Relaxed structures: Ba2AuO2I

In Ba2AuO2I, every Au atom was replaced by Cu or Ag. Each began in the structure of Ba2AuO2I, and the atoms and the lattice relaxed within its symmetry.

Ba2AuO2I (R-3m), relaxed in optPBE-vdW (VASP):
{"group": "R-3m", "cell": {"a": 4.398, "c": 31.529}, "sites": [["Au", "3a", 0, 0, 0], ["Ba", "6c", 0, 0, 0.2505], ["I", "3b", 0, 0, 0.5], ["O", "6c", 0, 0, 0.0645]]}

Ba2AuO2I (R-3m), relaxed in PBEsol+U (SIESTA):
{"group": "R-3m", "cell": {"a": 4.307, "c": 30.838}, "sites": [["Au", "3a", 0, 0, 0], ["Ba", "6c", 0, 0, 0.2502], ["I", "3b", 0, 0, 0.5], ["O", "6c", 0, 0, 0.065]]}

Ba2CuO2I (R-3m), relaxed in r2SCAN (VASP):
{"group": "R-3m", "cell": {"a": 4.347, "c": 30.612}, "sites": [["Ba", "6c", 0, 0, 0.2531], ["Cu", "3a", 0, 0, 0], ["I", "3b", 0, 0, 0.5], ["O", "6c", 0, 0, 0.0587]]}

Ba2CuO2I (R-3m), relaxed in PBEsol+U (SIESTA):
{"group": "R-3m", "cell": {"a": 4.265, "c": 30.456}, "sites": [["Ba", "6c", 0, 0, 0.252], ["Cu", "3a", 0, 0, 0], ["I", "3b", 0, 0, 0.5], ["O", "6c", 0, 0, 0.0592]]}

Ba2AgO2I (R-3m), relaxed in PBEsol (VASP):
{"group": "R-3m", "cell": {"a": 4.27, "c": 31.615}, "sites": [["Ag", "3a", 0, 0, 0], ["Ba", "6c", 0, 0, 0.2491], ["I", "3b", 0, 0, 0.5], ["O", "6c", 0, 0, 0.0634]]}

Ba2AgO2I (R-3m), relaxed in optPBE-vdW (VASP):
{"group": "R-3m", "cell": {"a": 4.341, "c": 32.357}, "sites": [["Ag", "3a", 0, 0, 0], ["Ba", "6c", 0, 0, 0.2491], ["I", "3b", 0, 0, 0.5], ["O", "6c", 0, 0, 0.0634]]}

Ba2AgO2I (R-3m), relaxed in PBEsol+U (SIESTA):
{"group": "R-3m", "cell": {"a": 4.246, "c": 31.797}, "sites": [["Ag", "3a", 0, 0, 0], ["Ba", "6c", 0, 0, 0.2486], ["I", "3b", 0, 0, 0.5], ["O", "6c", 0, 0, 0.0635]]}
